Relaxed surfaces of BiSO3F (P21/m)

Miller indices refer to the conventional cell with roughly a = 4.6 Å, b = 7.2 Å, c = 6.6 Å, beta = 96.5°. A slab's termination, or an adsorbate's site, needn't be the most stable one. Unless it was free, the lattice is the bulk crystal's, which may come from another functional.

A (100) slab (6 Bi, 6 F, 18 O and 6 S atoms), relaxed in r2SCAN:
36
Lattice="6.5044 0 0 0 7.0648 0 0 0 27.2077" pbc="T T F"
F 1.215 1.766 7.267
S 4.364 1.766 8.323
O 3.265 5.299 8.412
Bi 5.581 5.299 8.491
O 5.323 0.59 8.709
O 5.323 2.943 8.709
O 1.212 4.14 9.078
O 1.212 6.457 9.078
Bi 1.004 1.766 9.28
O 3.311 1.766 9.414
S 2.181 5.299 9.477
F 5.368 5.299 10.526
F 0.953 1.766 11.959
S 4.094 1.766 13.028
O 2.977 5.299 13.089
Bi 5.278 5.299 13.189
O 5.056 0.598 13.414
O 5.056 2.935 13.414
O 0.953 4.13 13.793
O 0.953 6.467 13.793
Bi 0.731 1.766 14.019
O 3.032 1.766 14.118
S 1.916 5.299 14.179
F 5.057 5.299 15.249
F 0.641 1.766 16.681
S 3.829 1.766 17.73
O 2.698 5.299 17.794
Bi 5.005 5.299 17.928
O 4.798 0.608 18.13
O 4.798 2.924 18.13
O 0.686 4.122 18.499
O 0.686 6.475 18.499
Bi 0.428 1.766 18.716
O 2.744 1.766 18.796
S 1.645 5.299 18.885
F 4.795 5.299 19.941

A (001) slab (4 Bi, 4 F, 12 O and 4 S atoms), relaxed in r2SCAN:
24
Lattice="4.6228 0 0 0 7.0648 0 0 0 25.3784" pbc="T T F"
O 0.31 0.554 7.413
O 0.31 2.978 7.413
Bi 0.356 5.299 7.379
F 2.568 5.299 7.493
S 0.682 1.766 8.284
O 4.158 1.766 9.367
O 0.459 5.299 9.488
S 3.91 5.299 10.541
F 1.752 1.766 11.38
O 4.286 4.123 11.449
O 4.286 6.474 11.449
Bi 4.216 1.766 11.521
O 0.337 0.591 13.929
O 0.337 2.942 13.929
Bi 0.406 5.299 13.857
F 2.87 5.299 13.998
S 0.713 1.766 14.837
O 4.164 1.766 15.89
O 0.464 5.299 16.012
S 3.941 5.299 17.095
F 2.054 1.766 17.885
Bi 4.267 1.766 17.999
O 4.312 4.086 17.965
O 4.312 6.511 17.965

A (201) slab (12 Bi, 12 F, 36 O and 12 S atoms), relaxed in r2SCAN:
72
Lattice="7.0648 0 0 0 14.037 0 0 0 29.7971" pbc="T T F"
F 1.766 4.106 7.467
O 5.299 2.794 9.194
Bi 1.766 5.011 9.272
S 1.766 1.738 9.431
O 4.093 4.911 9.422
O 6.504 4.911 9.422
F 1.766 12.262 9.429
Bi 5.299 0.719 9.865
S 5.299 4.155 9.992
O 0.594 0.955 10.074
O 2.939 0.955 10.074
O 1.766 3.071 10.223
O 5.299 10.642 11.143
O 4.13 12.787 11.127
O 6.467 12.787 11.127
Bi 1.766 13.06 11.288
S 1.766 9.588 11.406
F 1.766 6.038 11.68
F 5.299 1.396 11.803
S 5.299 12.03 11.808
Bi 5.299 8.559 12.009
O 0.595 8.786 12.063
O 2.937 8.786 12.063
O 1.766 10.915 12.132
O 5.299 4.697 13.409
O 4.134 6.836 13.435
O 6.463 6.836 13.435
Bi 1.766 7.049 13.504
F 1.766 0.118 13.729
S 1.766 3.609 13.683
F 5.299 9.507 13.832
S 5.299 6.038 14.108
Bi 5.299 2.519 14.182
O 0.599 2.817 14.348
O 2.934 2.817 14.348
O 1.766 4.954 14.402
O 4.131 0.686 15.449
O 6.466 0.686 15.449
O 5.299 12.587 15.395
Bi 1.766 0.985 15.615
S 1.766 11.502 15.689
F 1.766 8.033 15.965
F 5.299 3.386 16.069
S 5.299 13.932 16.114
Bi 5.299 10.491 16.293
O 0.601 10.705 16.362
O 2.931 10.705 16.362
O 1.766 12.844 16.388
O 5.299 6.626 17.665
O 4.128 8.755 17.734
O 6.47 8.755 17.734
Bi 1.766 8.982 17.788
F 1.766 2.108 17.994
S 1.766 5.51 17.989
F 5.299 11.502 18.117
S 5.299 7.953 18.391
Bi 5.299 4.481 18.509
O 0.598 4.753 18.67
O 2.934 4.753 18.67
O 1.766 6.899 18.654
O 5.299 0.432 19.574
O 4.126 2.548 19.724
O 6.471 2.548 19.724
S 1.766 13.385 19.805
Bi 1.766 2.784 19.932
S 5.299 1.766 20.366
F 5.299 5.279 20.368
O 0.56 12.63 20.375
O 2.972 12.63 20.375
Bi 5.299 12.529 20.525
O 1.766 0.709 20.603
F 5.299 13.435 22.33

A (100) slab (10 Bi, 10 F, 30 O and 10 S atoms), relaxed in r2SCAN with the first 24 atoms held:
60
Lattice="6.5044 0 0 0 7.0648 0 0 0 36.44" pbc="T T F"
O 0.959 4.132 13.829
O 0.959 6.465 13.829
Bi 0.771 1.766 13.964
O 3.037 1.766 14.065
S 1.901 5.299 14.218
F 5.015 5.299 15.362
F 0.747 1.766 16.462
S 3.861 1.766 17.606
O 2.725 5.299 17.759
Bi 4.991 5.299 17.86
O 4.803 0.6 17.994
O 4.803 2.932 17.994
O 0.712 4.132 18.446
O 0.712 6.465 18.446
Bi 0.523 1.766 18.58
O 2.79 1.766 18.681
S 1.653 5.299 18.834
F 4.768 5.299 19.978
F 0.499 1.766 21.078
S 3.614 1.766 22.222
O 2.478 5.299 22.375
Bi 4.744 5.299 22.476
O 4.555 0.6 22.61
O 4.555 2.932 22.61
F 0.892 1.766 7.298
S 4 1.766 8.366
O 2.905 5.299 8.536
Bi 5.21 5.299 8.599
O 4.953 0.587 8.754
O 4.953 2.946 8.754
O 0.845 4.141 9.179
O 0.845 6.456 9.179
Bi 0.659 1.766 9.314
O 2.947 1.766 9.457
S 1.808 5.299 9.589
F 5.023 5.299 10.652
F 1.002 1.766 11.879
S 4.099 1.766 12.971
O 2.976 5.299 13.13
Bi 5.232 5.299 13.245
O 5.05 0.593 13.361
O 5.05 2.939 13.361
O 0.465 4.126 23.079
O 0.465 6.471 23.079
Bi 0.282 1.766 23.195
O 2.539 1.766 23.31
S 1.416 5.299 23.469
F 4.513 5.299 24.561
F 0.492 1.766 25.788
S 3.706 1.766 26.851
O 2.568 5.299 26.983
Bi 4.856 5.299 27.126
O 4.67 0.609 27.261
O 4.67 2.923 27.261
O 0.562 4.119 27.686
O 0.562 6.478 27.686
Bi 0.304 1.766 27.841
O 2.61 1.766 27.904
S 1.515 5.299 28.074
F 4.623 5.299 29.142

A (100) slab with H added as an adsorbate (4 Bi, 4 F, 1 H, 12 O and 4 S atoms, net moment 1 μB), relaxed in RPBE with the first 13 atoms held:
25
Lattice="6.7035 0 0 0 7.2711 0 0 0 23.0972" pbc="T T F"
F 1.301 1.818 6.002
S 4.558 1.818 7.194
O 3.326 5.453 7.37
O 5.547 0.628 7.588
O 5.547 3.008 7.588
Bi 5.743 5.453 7.602
Bi 1.062 1.818 8.035
O 1.219 4.275 8.017
O 1.219 6.632 8.017
O 3.469 1.818 8.273
S 2.213 5.453 8.425
F 5.504 5.453 9.661
F 0.834 1.818 10.937
S 4.173 2.22 12.1
O 0.881 4.594 12.067
O 5.209 3.492 12.174
H 1.726 5.003 12.361
Bi 5.734 5.73 12.652
O 5.145 1.179 12.756
Bi 0.568 2.47 12.89
O 3.07 2.512 13.108
O 3.089 5.941 13.317
O 0.915 7.209 13.581
S 2.198 6.681 14.32
F 5.98 4.936 14.553

A (100) slab (4 Bi, 4 F, 12 O and 4 S atoms), relaxed in RPBE with the first 13 atoms held:
24
Lattice="6.7035 0 0 0 7.2711 0 0 0 23.0972" pbc="T T F"
F 1.301 1.818 6.002
S 4.558 1.818 7.194
O 3.326 5.453 7.37
O 5.547 0.628 7.588
O 5.547 3.008 7.588
Bi 5.743 5.453 7.602
Bi 1.062 1.818 8.035
O 1.219 4.275 8.017
O 1.219 6.632 8.017
O 3.469 1.818 8.273
S 2.213 5.453 8.425
F 5.504 5.453 9.661
F 0.834 1.818 10.937
S 4.111 1.82 12.168
O 2.859 5.447 12.328
O 5.108 0.64 12.572
O 5.108 2.997 12.575
Bi 5.263 5.454 12.562
Bi 0.581 1.815 12.994
O 0.778 4.26 13.011
O 0.781 6.641 13.013
O 3 1.818 13.224
S 1.769 5.448 13.405
F 5.026 5.455 14.595

A (100) slab (6 Bi, 6 F, 18 O and 6 S atoms), relaxed in r2SCAN:
36
Lattice="6.4878 0 0 0 7.0505 0 0 0 27.0232" pbc="T T F"
F 1.229 1.763 7.204
S 4.346 1.763 8.243
O 3.259 5.288 8.338
Bi 5.566 5.288 8.408
O 5.305 0.586 8.624
O 5.305 2.939 8.624
O 1.212 4.13 9.017
O 1.212 6.446 9.017
Bi 1.009 1.763 9.217
O 3.302 1.763 9.343
S 2.182 5.288 9.412
F 5.359 5.288 10.445
F 1.25 1.763 11.873
S 4.366 1.763 12.921
O 3.26 5.288 13.001
Bi 5.542 5.288 13.089
O 5.327 0.594 13.302
O 5.327 2.931 13.302
O 1.247 4.119 13.721
O 1.247 6.457 13.721
Bi 1.032 1.763 13.935
O 3.314 1.763 14.023
S 2.207 5.288 14.102
F 5.324 5.288 15.151
F 1.214 1.763 16.579
S 4.392 1.763 17.611
O 3.272 5.288 17.68
Bi 5.565 5.288 17.807
O 5.362 0.605 18.006
O 5.362 2.92 18.006
O 1.269 4.111 18.399
O 1.269 6.465 18.399
Bi 1.007 1.763 18.615
O 3.315 1.763 18.685
S 2.227 5.288 18.78
F 5.345 5.288 19.819

A (100) slab (10 Bi, 10 F, 30 O and 10 S atoms), relaxed in r2SCAN with the first 24 atoms held:
60
Lattice="6.4878 0 0 0 7.0505 0 0 0 36.1324" pbc="T T F"
O 1.256 4.116 13.771
O 1.256 6.46 13.771
Bi 1.063 1.763 13.925
O 3.317 1.763 13.982
S 2.207 5.288 14.15
F 5.28 5.288 15.239
F 1.336 1.763 16.339
S 4.41 1.763 17.428
O 3.3 5.288 17.596
Bi 5.554 5.288 17.653
O 5.361 0.591 17.807
O 5.361 2.934 17.807
O 1.299 4.116 18.325
O 1.299 6.46 18.325
Bi 1.106 1.763 18.48
O 3.36 1.763 18.537
S 2.25 5.288 18.705
F 5.323 5.288 19.793
F 1.379 1.763 20.894
S 4.453 1.763 21.982
O 3.343 5.288 22.15
Bi 5.597 5.288 22.207
O 5.404 0.591 22.362
O 5.404 2.934 22.362
F 1.241 1.763 7.244
S 4.336 1.763 8.292
O 3.251 5.288 8.434
Bi 5.555 5.288 8.496
O 5.291 0.584 8.673
O 5.291 2.941 8.673
O 1.199 4.132 9.102
O 1.199 6.444 9.102
Bi 1.006 1.763 9.262
O 3.292 1.763 9.393
S 2.168 5.288 9.502
F 5.35 5.288 10.548
F 1.309 1.763 11.83
S 4.369 1.763 12.879
O 3.263 5.288 13.045
Bi 5.52 5.288 13.12
O 5.318 0.587 13.265
O 5.318 2.938 13.265
O 1.342 4.112 22.867
O 1.342 6.463 22.867
Bi 1.14 1.763 23.013
O 3.397 1.763 23.088
S 2.29 5.288 23.254
F 5.351 5.288 24.302
F 1.309 1.763 25.585
S 4.492 1.763 26.631
O 3.368 5.288 26.739
Bi 5.654 5.288 26.87
O 5.461 0.607 27.03
O 5.461 2.919 27.03
O 1.369 4.109 27.46
O 1.369 6.467 27.46
Bi 1.104 1.763 27.637
O 3.408 1.763 27.698
S 2.324 5.288 27.841
F 5.419 5.288 28.888
